Relaxed point defects in CdSnSe2 (Cmc21)

Each is one defect in a periodic cell, named by the atoms that it adds and removes. Nearby atoms may have rearranged, and its site needn't be the most stable one. Unless it was free, the lattice is the bulk crystal's, which may come from another functional.

One Cd vacancy (Cd15Se32Sn16), relaxed in r2SCAN:
63
Lattice="8.3222 0 -5.5407 -8.3222 0 -5.5407 0 20.9934 0" pbc="T T T"
Se 0.013 4.041 -9.59
Se -0.061 8.764 -9.583
Sn 2.012 12.117 -8.924
Sn -2.126 11.808 -8.76
Cd -1.808 16.867 -8.819
Sn 0.027 1.432 -8.661
Cd 2.191 16.888 -8.599
Cd -0.026 6.402 -8.418
Se -3.944 16.789 -7.159
Se -0.026 12.182 -7.08
Se 0.069 16.804 -6.953
Se -2.043 1.714 -6.885
Se 2.091 1.696 -6.878
Se -6.183 1.751 -6.852
Se 3.902 12.222 -6.93
Se -4.162 12.303 -6.898
Se 6.234 1.731 -6.845
Se -2.102 6.436 -6.765
Se 2.076 6.39 -6.802
Se -6.256 6.541 -6.765
Se 6.246 6.482 -6.813
Se 4.192 16.903 -6.848
Sn -4.028 19.382 -6.095
Sn 2.058 9.003 -5.989
Sn 0.028 19.408 -5.991
Sn -2.093 9.034 -5.902
Sn 6.226 9.046 -5.857
Sn 4.171 19.496 -5.945
Sn -6.279 9.129 -5.762
Cd -0.096 14.443 -5.75
Cd -6.218 4.106 -5.688
Cd 6.236 4.076 -5.67
Cd 4.095 14.527 -5.714
Cd -2.047 4.019 -5.624
Cd 2.08 4.001 -5.625
Cd -4.177 14.671 -5.601
Se 6.458 14.29 -4.471
Se -6.423 14.615 -4.305
Se -6.105 19.199 -4.339
Se 6.348 19.262 -4.291
Se 0.012 8.837 -4.163
Se 4.103 8.801 -4.16
Se -2.037 19.134 -4.243
Se 2.078 19.185 -4.196
Se -4.145 8.823 -4.083
Se -4.153 4.058 -4.018
Se 0.017 4.055 -3.961
Se 4.174 4.085 -3.998
Se -2.09 14.504 -4.006
Se 2.007 14.48 -4.039
Sn -4.144 1.442 -3.097
Sn 4.189 1.471 -3.095
Sn 0.024 1.415 -3.023
Cd -4.168 6.462 -2.913
Cd 0.017 6.508 -2.923
Cd 4.14 6.497 -2.883
Cd -1.912 16.894 -2.814
Cd 2.015 16.914 -2.838
Sn -2.126 12.03 -2.734
Sn 1.716 12.435 -2.33
Se 0.063 16.874 -1.105
Se -0.557 12.977 -0.664
Sn 0.109 19.486 -0.575
